Relaxed point defects in PaZnGa (P63/mmc)

Each is one defect in a periodic cell, named by the atoms that it adds and removes. Nearby atoms may have rearranged, and its site needn't be the most stable one. Unless it was free, the lattice is the bulk crystal's, which may come from another functional.

One Zn vacancy (Ga16Pa16Zn15, net moment 0.6 μB), relaxed in r2SCAN:
47
Lattice="0 7.7514 6.793 8.9396 0 -6.793 17.8791 15.5029 -13.586" pbc="T T T"
Pa 22.338 15.501 -16.973
Ga 20.107 14.21 -15.265
Pa 24.57 19.382 -13.567
Zn 15.651 6.464 -11.888
Zn 17.879 10.342 -11.888
Ga 17.879 12.951 -11.888
Zn 20.132 14.222 -11.888
Ga 20.127 16.801 -11.888
Zn 22.339 18.082 -11.888
Ga 22.319 20.667 -11.888
Zn 24.566 21.973 -11.888
Pa 13.42 7.75 -10.18
Pa 15.63 11.631 -10.208
Pa 17.879 15.602 -10.248
Pa 20.037 19.353 -10.219
Zn 11.173 9.049 -8.484
Ga 13.409 10.346 -8.491
Zn 13.409 12.902 -8.491
Ga 15.652 14.21 -8.51
Zn 15.646 16.8 -8.484
Ga 17.879 18.102 -8.429
Zn 17.879 20.703 -8.397
Pa 11.098 3.85 -6.763
Pa 13.398 7.75 -6.803
Pa 11.189 11.631 -6.774
Pa 13.42 15.501 -6.803
Pa 8.94 0.099 -6.735
Ga 8.94 5.166 -5.095
Zn 11.167 6.464 -5.095
Ga 11.176 9.038 -5.095
Zn 13.419 10.331 -5.095
Ga 13.439 12.916 -5.095
Ga 15.643 16.79 -5.095
Pa 6.782 3.85 -3.426
Pa 8.94 7.744 -3.392
Pa 11.189 11.631 -3.415
Ga 8.94 10.35 -1.76
Zn 8.94 12.951 -1.792
Ga 4.47 2.595 -1.698
Zn 4.47 5.151 -1.698
Ga 6.712 6.459 -1.679
Zn 6.706 9.049 -1.706
Ga 11.167 14.21 -1.717
Pa 6.782 11.601 0.03
Pa 8.94 15.496 -0.004
Ga 6.692 9.05 1.698
Zn 2.233 9.049 5.087

One interstitial H atom (Ga8HPa8Zn8, net moment 0.4 μB), relaxed in r2SCAN with the lattice free:
25
Lattice="-4.4489 -0.0014 -6.8523 0.0001 0.0028 13.7045 8.8977 7.7504 6.8541" pbc="T T T"
Zn -2.218 1.298 -1.551
Ga 0.013 2.587 -1.395
Pa 2.243 4.024 -0.033
Ga -2.202 1.285 1.547
Zn 0.013 2.599 1.555
Pa 0.013 0.117 3.406
Pa 2.302 3.735 3.385
Zn 4.461 5.17 4.984
Ga 6.699 6.467 4.983
Ga 0.013 2.616 5.177
Zn -2.206 1.299 5.301
Pa 2.23 4.025 6.82
Pa 4.461 7.618 6.82
Zn 0.013 2.577 8.186
Ga -2.222 1.286 8.399
Ga 4.461 5.159 8.693
Zn 6.675 6.462 8.741
Pa 0.013 0.195 10.244
H 0.013 2.54 10.228
Pa 2.172 3.736 10.238
Zn 4.461 5.17 11.707
Ga 6.672 6.468 11.836
Pa 4.461 7.613 13.683
Ga 4.461 5.171 15.456
Zn 6.697 6.463 15.593
